Relaxed structures from a DFT study of one Ni atom on free-standing pristine monolayer InSe

They can include metastable forms and reference structures, such as a clean host or a free molecule. Learned potentials proposed many of the starting structures, and made any amorphous part.

A slab (In32NiSe32, net moment 2 μB), relaxed in r2SCAN+rVV10:
65
Lattice="16.0297 0 0 -8.0149 13.8821 0 0 0 19" pbc="T T F"
Se 6.028 1.111 6.741
Se 14.007 1.112 6.74
Se 2.002 8.082 6.74
Se 2.002 1.137 6.758
Se 10.017 1.122 6.774
Se 0.01 4.585 6.76
Se 3.993 4.584 6.758
Se 8.015 4.589 6.779
Se 12.021 4.589 6.778
Se -2.003 8.064 6.778
Se 6.008 8.065 6.778
Se 10.018 8.062 6.769
Se -4.006 11.533 6.778
Se -0.002 11.533 6.774
Se 4.006 11.533 6.774
Se 8.011 11.534 6.778
In -0.024 2.265 8.029
In 4.029 2.264 8.028
In 8.009 2.271 8.049
In 12.025 2.271 8.049
In -1.989 5.74 8.028
In 5.993 5.739 8.025
In 2.002 5.775 8.029
In 0.007 9.219 8.048
In 3.996 9.22 8.048
In -6.012 12.709 8.025
In -2 12.697 8.049
In 2.002 12.691 8.048
In 6.005 12.698 8.048
In 10.018 5.753 8.053
In -4.012 9.217 8.053
In 8.017 9.217 8.052
In -0.028 2.265 10.815
In 4.031 2.264 10.815
In 8.006 2.277 10.837
In 12.027 2.276 10.837
In -1.972 5.73 10.813
In 5.977 5.731 10.81
In 2 5.778 10.815
In 10.017 5.752 10.839
In -4.012 9.217 10.838
In 0.003 9.215 10.836
In 4.001 9.214 10.836
In 8.017 9.217 10.837
In -6.013 12.727 10.81
In -2.007 12.697 10.837
In 2.002 12.69 10.834
In 6.012 12.697 10.836
Ni 2.005 3.433 11.868
Se 6.007 1.123 12.124
Se 10.016 1.123 12.107
Se 14.025 1.123 12.124
Se 7.999 4.598 12.096
Se 12.035 4.598 12.097
Se -2.003 8.048 12.097
Se 6.008 8.049 12.095
Se 2.002 8.061 12.123
Se 10.017 8.063 12.118
Se -4.021 11.542 12.096
Se -0.003 11.532 12.107
Se 4.008 11.532 12.105
Se 8.025 11.542 12.095
Se 1.999 1.082 12.257
Se -0.034 4.611 12.26
Se 4.039 4.615 12.258

A slab (In32NiSe32, net moment 2 μB), relaxed in r2SCAN+rVV10:
65
Lattice="16.0297 0 0 -8.0149 13.8821 0 0 0 19" pbc="T T F"
Se -0.002 4.647 6.741
Se -3.991 11.559 6.741
Se 3.989 11.559 6.742
Se 1.988 1.149 6.763
Se 14.038 1.149 6.763
Se 6.009 1.154 6.778
Se 10.017 1.154 6.779
Se 4.003 4.63 6.778
Se 8.013 4.628 6.768
Se 12.023 4.63 6.779
Se -2.006 8.098 6.775
Se 2.003 8.098 6.775
Se 6.007 8.101 6.779
Se 10.019 8.101 6.778
Se -0.001 11.57 6.775
Se 8.013 11.585 6.761
In -0.002 2.342 8.033
In 3.99 2.306 8.028
In 12.037 2.305 8.028
In -1.996 5.785 8.049
In 1.993 5.785 8.049
In -4.004 9.264 8.049
In -0.002 9.256 8.048
In 4.001 9.264 8.05
In 8.013 9.276 8.028
In -5.988 12.711 8.032
In 5.986 12.712 8.033
In 8.013 2.318 8.051
In 6.013 5.783 8.051
In 10.013 5.784 8.05
In -2.01 12.717 8.05
In 2.007 12.718 8.05
In -0.002 2.343 10.82
In 3.977 2.297 10.812
In 8.014 2.318 10.836
In 12.051 2.297 10.812
In -2 5.779 10.837
In 1.996 5.778 10.838
In 6.012 5.783 10.836
In 10.014 5.783 10.836
In -4.01 9.263 10.837
In 0 9.255 10.834
In 4.009 9.262 10.838
In 8.015 9.29 10.812
In -5.989 12.71 10.819
In -2.014 12.723 10.839
In 2.009 12.724 10.839
In 5.986 12.711 10.819
Ni 0.002 0 11.872
Se 5.998 1.163 12.096
Se 10.029 1.163 12.096
Se -0.003 4.626 12.127
Se 4.005 4.614 12.097
Se 8.013 4.628 12.115
Se 12.022 4.615 12.096
Se -2.006 8.098 12.106
Se 2.005 8.096 12.106
Se 6.022 8.106 12.096
Se 10.007 8.106 12.097
Se -4.012 11.57 12.127
Se -0.002 11.57 12.107
Se 4.007 11.57 12.126
Se 2.039 1.179 12.257
Se 13.988 1.175 12.257
Se 8.01 11.527 12.259

A slab (In32NiSe32, net moment 2 μB), relaxed in r2SCAN+rVV10:
65
Lattice="16.0297 0 0 -8.0149 13.8821 0 0 0 19" pbc="T T F"
Se 2.011 1.142 6.79
Se 10.003 1.14 6.792
Se 6.005 1.154 6.826
Se -0.01 4.642 6.789
Se 8.02 4.62 6.848
Se 12.025 4.647 6.785
Se -2.005 8.096 6.844
Se 2.002 8.098 6.821
Se 6.011 8.109 6.849
Se 10.016 8.101 6.819
Se -4.011 11.571 6.847
Se 0.003 11.571 6.848
Se 3.988 11.567 6.796
Se 8.032 11.568 6.788
Se 3.997 4.622 6.852
Se 14.017 1.157 7.094
In 3.998 2.296 8.11
In 8.013 2.294 8.106
In 0.132 2.391 8.138
In 11.882 2.396 8.133
In -2.008 5.766 8.1
In 1.984 5.79 8.105
In 6.01 5.787 8.109
In 10.03 5.793 8.1
In -4.016 9.251 8.107
In 0.004 9.252 8.111
In 3.991 9.265 8.105
In 8.026 9.272 8.104
In 6.011 12.571 8.139
In -6.026 12.734 8.105
In -2.002 12.729 8.115
In 2.017 12.735 8.113
Ni 14.044 1.158 9.512
In 4.005 2.294 10.901
In 8.018 2.298 10.897
In 0.132 2.389 10.874
In 11.892 2.391 10.868
In -2.006 5.768 10.89
In 1.982 5.789 10.895
In 6.005 5.783 10.89
In 10.033 5.79 10.89
In -4.01 9.252 10.891
In 0.009 9.252 10.895
In 3.994 9.266 10.895
In 8.031 9.264 10.895
In 6.014 12.575 10.874
In -6.027 12.736 10.895
In -2.004 12.729 10.899
In 2.019 12.734 10.902
Se 14.023 1.157 11.928
Se 8.02 4.626 12.149
Se 2.016 1.141 12.215
Se 10.006 1.145 12.212
Se 6.012 1.157 12.183
Se -0.011 4.647 12.211
Se 3.996 4.623 12.153
Se 12.027 4.648 12.207
Se -2.003 8.093 12.154
Se 2.004 8.097 12.181
Se 6.011 8.106 12.151
Se 10.021 8.097 12.178
Se -4.014 11.571 12.157
Se 0.004 11.57 12.16
Se 3.99 11.564 12.213
Se 8.036 11.564 12.212

A slab (In32NiSe32, net moment 2 μB), relaxed in r2SCAN+rVV10:
65
Lattice="16.0297 0 0 -8.0149 13.8821 0 0 0 19" pbc="T T F"
Se 2.062 1.192 6.631
Se 13.965 1.191 6.633
Se 8.013 11.5 6.631
Se 6.008 1.169 6.843
Se 10.018 1.17 6.843
Se 4.016 4.62 6.844
Se 8.013 4.627 6.804
Se 12.01 4.621 6.843
Se -2.001 8.101 6.814
Se 1.998 8.1 6.813
Se 6.021 8.092 6.843
Se 10.006 8.092 6.843
Se -0.002 11.564 6.812
Se -0.002 4.561 6.957
Se -4.067 11.602 6.957
Se 4.063 11.602 6.957
In -0.001 2.139 8.015
In -6.166 12.814 8.015
In 6.162 12.812 8.015
In 3.963 2.289 8.098
In 8.013 2.333 8.107
In 12.063 2.29 8.097
In -2.033 5.796 8.114
In 2.029 5.796 8.114
In 6.027 5.775 8.108
In 10 5.775 8.107
In -4.013 9.226 8.114
In 4.009 9.225 8.113
In -0.001 9.255 8.103
In 8.014 9.305 8.097
In -1.982 12.743 8.114
In 1.977 12.743 8.114
Ni 16.028 0 9.495
In 3.965 2.29 10.904
In 8.014 2.334 10.89
In 12.063 2.291 10.904
In -2.033 5.797 10.885
In 2.028 5.795 10.885
In 6.026 5.775 10.891
In 10.001 5.774 10.89
In -4.012 9.226 10.885
In 4.01 9.225 10.885
In 0 9.255 10.896
In 8.015 9.303 10.903
In -1.983 12.743 10.886
In 1.977 12.743 10.885
In 0 2.134 10.982
In -6.169 12.818 10.983
In 6.164 12.815 10.982
Se -0.003 4.559 12.041
Se -4.07 11.604 12.04
Se 4.063 11.603 12.039
Se 6.01 1.17 12.156
Se 10.017 1.17 12.156
Se 4.016 4.622 12.156
Se 8.013 4.628 12.194
Se 12.009 4.622 12.157
Se -2.001 8.101 12.186
Se 1.999 8.1 12.186
Se 6.021 8.093 12.156
Se 10.007 8.092 12.156
Se -0.002 11.564 12.186
Se 2.063 1.193 12.369
Se 13.966 1.191 12.366
Se 8.012 11.5 12.366

A slab (In32NiSe32, net moment 2 μB), relaxed in r2SCAN+rVV10:
65
Lattice="16.0297 0 0 -8.0149 13.8821 0 0 0 19" pbc="T T F"
Se 14.024 1.157 6.419
Se 6.01 1.156 6.638
Se 4.015 4.633 6.619
Se 8.005 4.632 6.618
Se -2.005 8.099 6.622
Se 2.001 8.099 6.637
Se 6.01 8.089 6.617
Se 10.018 8.099 6.637
Se -4.008 11.569 6.621
Se -0.001 11.569 6.62
Se 2.009 1.167 6.671
Se 10.012 1.167 6.673
Se 0.01 4.629 6.672
Se 12.01 4.629 6.672
Se 4.011 11.559 6.674
Se 8.008 11.559 6.673
In -0.044 2.289 7.849
In 4.026 2.336 7.922
In 7.994 2.336 7.921
In 12.064 2.29 7.852
In -2.005 5.801 7.928
In 2.031 5.791 7.921
In 6.011 5.786 7.911
In 9.988 5.79 7.92
In 4.016 9.226 7.921
In 8.004 9.228 7.921
In -4.003 9.259 7.909
In -0.007 9.26 7.908
In -5.997 12.718 7.928
In -2.004 12.719 7.909
In 1.987 12.718 7.929
In 6.01 12.775 7.852
Ni 14.026 1.158 9.001
In 3.99 2.328 10.701
In 8.029 2.328 10.7
In -2.005 5.79 10.7
In 2.007 5.764 10.7
In 6.01 5.785 10.705
In 10.013 5.763 10.699
In -4.005 9.257 10.698
In -0.005 9.258 10.698
In 4.027 9.26 10.7
In 7.993 9.26 10.7
In -6.007 12.723 10.699
In -2.005 12.72 10.699
In 1.997 12.722 10.7
In -0.276 2.156 10.799
In 12.297 2.155 10.801
In 6.01 13.043 10.801
Se 1.947 1.176 11.907
Se 10.072 1.176 11.907
Se -0.012 4.571 11.907
Se 12.032 4.571 11.907
Se 4.05 11.606 11.906
Se 7.97 11.606 11.906
Se 6.01 1.16 11.958
Se 4.011 4.63 11.99
Se 8.009 4.63 11.99
Se -2.005 8.1 11.981
Se 2.005 8.097 11.958
Se 6.01 8.093 11.992
Se 10.014 8.096 11.958
Se -4.008 11.568 11.981
Se -0.002 11.568 11.982
Se 14.025 1.157 12.581

A slab (In32NiSe32, net moment 2 μB), relaxed in r2SCAN+rVV10:
65
Lattice="16.0297 0 0 -8.0149 13.8821 0 0 0 19" pbc="T T F"
Se 14.055 1.14 6.421
Se 6.041 1.143 7.038
Se 4.041 4.612 7.007
Se 8.04 4.612 7.007
Se -1.974 8.082 7.016
Se 2.036 8.079 7.036
Se 6.04 8.076 7.007
Se 10.045 8.079 7.038
Se -3.977 11.55 7.016
Se 0.028 11.55 7.016
Se 1.978 1.159 7.09
Se 10.103 1.159 7.089
Se 0.019 4.552 7.091
Se 12.062 4.552 7.09
Se 4.082 11.589 7.091
Se 8 11.589 7.09
In -0.245 2.138 8.2
In 12.326 2.138 8.2
In 6.041 13.025 8.2
In 4.021 2.31 8.297
In 8.06 2.31 8.297
In 2.038 5.748 8.296
In 10.044 5.747 8.297
In -1.975 5.772 8.297
In 6.041 5.767 8.293
In -3.975 9.239 8.299
In 0.026 9.239 8.299
In 4.056 9.243 8.296
In 8.025 9.244 8.297
In -5.977 12.705 8.297
In -1.974 12.704 8.299
In 2.028 12.705 8.296
Ni 14.055 1.14 9.998
In -0.013 2.271 11.148
In 4.056 2.318 11.076
In 8.025 2.318 11.076
In 12.094 2.272 11.149
In -1.975 5.782 11.068
In 2.061 5.774 11.075
In 6.041 5.767 11.086
In 10.02 5.773 11.076
In -3.973 9.24 11.089
In 0.024 9.24 11.089
In 4.045 9.209 11.075
In 8.035 9.21 11.076
In -5.968 12.7 11.068
In -1.974 12.702 11.089
In 2.019 12.7 11.068
In 6.041 12.757 11.148
Se 2.04 1.148 12.326
Se 10.041 1.148 12.326
Se 0.041 4.611 12.325
Se 12.041 4.611 12.326
Se 4.041 11.54 12.325
Se 8.04 11.541 12.326
Se 6.04 1.139 12.36
Se 4.044 4.615 12.377
Se 8.036 4.614 12.378
Se -1.974 8.08 12.375
Se 2.032 8.081 12.361
Se 6.04 8.072 12.377
Se 10.048 8.081 12.36
Se -3.978 11.551 12.375
Se 0.03 11.551 12.375
Se 14.055 1.139 12.579
